Relaxed structures from a DFT study of Co on Zn's site at the intrinsic stacking fault on (111) in ZnTe (F-43m)

They can include metastable forms and reference structures, such as a clean host or a free molecule. Learned potentials proposed many of the starting structures, and made any amorphous part.

A guest at one site (CoTe96Zn95, net moment 3 μB), relaxed in r2SCAN:
192
Lattice="12.9704 -7.4884 0 0 14.9769 0 0 0 28.2747" pbc="T T T"
Te 6.485 -3.744 2.629
Te 10.809 -3.745 2.628
Te 0 0.001 2.584
Te 4.322 0.001 2.628
Te 8.647 0.001 2.629
Te 2.161 3.744 2.628
Te 6.485 3.745 2.629
Te 10.81 3.746 2.628
Te 0 7.489 2.629
Te 4.324 7.489 2.629
Te 8.648 7.489 2.628
Te 2.161 11.234 2.629
Zn 8.648 -4.992 3.511
Zn 2.154 -1.243 3.503
Zn 6.484 -1.247 3.511
Zn 10.809 -1.248 3.511
Zn 0 2.488 3.503
Zn 4.323 2.497 3.511
Zn 8.648 2.497 3.511
Zn 2.162 6.24 3.511
Zn 6.486 6.241 3.511
Zn 10.816 6.245 3.503
Zn 0 9.986 3.511
Zn 4.323 9.986 3.511
Te 8.647 -4.992 6.159
Te 2.159 -1.246 6.152
Te 6.485 -1.247 6.158
Te 10.808 -1.248 6.158
Te 0 2.493 6.152
Te 4.324 2.497 6.159
Te 8.648 2.497 6.158
Te 2.162 6.24 6.158
Te 6.486 6.242 6.158
Te 10.812 6.243 6.152
Te 0 9.985 6.159
Te 4.323 9.985 6.158
Zn 10.809 -6.24 7.04
Zn 4.321 -2.494 7.038
Zn 8.646 -2.496 7.041
Zn 2.161 1.248 7.04
Zn 6.485 1.249 7.042
Zn 10.809 1.248 7.042
Zn 0 4.99 7.037
Zn 4.324 4.993 7.042
Zn 8.649 4.994 7.037
Zn 2.161 8.737 7.042
Zn 6.485 8.738 7.042
Zn 0 12.482 7.04
Te 10.809 -6.24 9.687
Te 4.322 -2.495 9.686
Te 8.647 -2.496 9.689
Te 2.161 1.248 9.687
Te 6.485 1.249 9.689
Te 10.809 1.248 9.689
Te 0 4.991 9.686
Te 4.324 4.993 9.689
Te 8.648 4.994 9.686
Te 2.162 8.737 9.689
Te 6.485 8.737 9.689
Te 0 12.482 9.687
Zn 6.484 -3.743 10.576
Zn 10.809 -3.744 10.576
Zn 0 0.001 10.576
Zn 4.323 0.001 10.576
Zn 8.647 0.001 10.577
Zn 2.162 3.745 10.576
Zn 6.486 3.746 10.576
Zn 10.809 3.745 10.576
Zn 0 7.488 10.575
Zn 4.323 7.489 10.577
Zn 8.647 7.489 10.576
Zn 2.161 11.233 10.576
Te 6.484 -3.744 13.233
Te 10.809 -3.744 13.233
Te 0 0 13.233
Te 4.323 0 13.233
Te 8.647 0 13.234
Te 2.161 3.745 13.233
Te 6.485 3.745 13.233
Te 10.808 3.745 13.233
Te 0 7.488 13.233
Te 4.323 7.489 13.234
Te 8.647 7.489 13.233
Te 2.162 11.233 13.233
Zn 10.808 -6.24 14.126
Zn 4.323 -2.496 14.127
Zn 8.646 -2.496 14.126
Zn 2.161 1.248 14.126
Zn 6.485 1.249 14.126
Zn 10.809 1.248 14.126
Zn 0 4.993 14.127
Zn 4.323 4.992 14.126
Zn 8.647 4.993 14.127
Zn 2.161 8.737 14.126
Zn 6.485 8.737 14.126
Zn 0 12.481 14.126
Te 10.809 -6.24 16.781
Te 4.324 -2.496 16.783
Te 8.647 -2.496 16.781
Te 2.162 1.249 16.781
Te 6.485 1.249 16.781
Te 10.809 1.249 16.781
Te 0 4.993 16.782
Te 4.323 4.993 16.781
Te 8.646 4.992 16.782
Te 2.162 8.737 16.781
Te 6.485 8.737 16.781
Te 0 12.481 16.781
Zn 6.486 -3.744 17.67
Zn 10.809 -3.744 17.669
Zn 0 0 17.669
Zn 4.323 0.001 17.669
Zn 8.647 0 17.668
Zn 2.162 3.745 17.669
Zn 6.484 3.744 17.67
Zn 10.809 3.745 17.669
Zn 0 7.49 17.67
Zn 4.324 7.489 17.668
Zn 8.647 7.489 17.669
Zn 2.162 11.233 17.669
Te 6.487 -3.745 20.317
Te 10.809 -3.744 20.315
Te 0 0 20.315
Te 4.323 0 20.316
Te 8.647 0 20.314
Te 2.161 3.745 20.316
Te 6.483 3.743 20.317
Te 10.808 3.745 20.316
Te 0 7.491 20.317
Te 4.323 7.489 20.314
Te 8.647 7.488 20.315
Te 2.162 11.233 20.316
Zn 8.65 -4.993 21.201
Zn 2.161 -1.247 21.198
Zn 6.486 -1.248 21.198
Zn 10.809 -1.247 21.198
Zn 0 2.496 21.198
Zn 4.321 2.495 21.202
Zn 8.646 2.496 21.198
Zn 2.162 6.242 21.198
Zn 6.485 6.24 21.198
Zn 10.809 6.241 21.198
Zn 0 9.988 21.202
Zn 4.324 9.985 21.198
Te 2.162 -1.247 23.846
Te 6.486 -1.249 23.845
Te 10.809 -1.246 23.845
Te 0 2.496 23.846
Te 8.645 2.496 23.845
Te 2.161 6.242 23.845
Te 6.484 6.24 23.845
Te 10.809 6.241 23.846
Te 4.325 9.985 23.845
Te 8.651 -4.994 23.851
Te 4.319 2.494 23.851
Te 0 9.99 23.851
Zn 10.813 -6.242 24.738
Zn 4.323 -2.496 24.728
Zn 8.648 -2.496 24.728
Zn 2.157 1.246 24.738
Zn 6.484 1.248 24.728
Zn 10.809 1.25 24.728
Zn 0 4.993 24.727
Zn 4.322 4.992 24.728
Zn 8.647 4.993 24.727
Zn 2.162 8.739 24.728
Zn 6.486 8.736 24.728
Zn 0 12.487 24.738
Te 10.845 -6.261 27.389
Te 4.323 -2.496 27.375
Te 8.652 -2.499 27.375
Te 2.126 1.228 27.389
Te 6.48 1.247 27.375
Te 10.81 1.254 27.375
Te 0 4.993 27.374
Te 4.319 4.989 27.375
Te 8.647 4.993 27.374
Te 2.161 8.743 27.375
Te 6.491 8.735 27.375
Te 0 12.522 27.389
Zn 10.813 -3.754 28.255
Zn 6.486 -3.744 28.256
Co 0 0.001 28.256
Zn 4.312 0.002 28.256
Zn 8.647 0.001 28.256
Zn 2.157 3.735 28.255
Zn 6.484 3.744 28.257
Zn 10.815 3.754 28.255
Zn 0 7.49 28.256
Zn 4.324 7.489 28.256
Zn 8.658 7.491 28.255
Zn 2.155 11.242 28.256
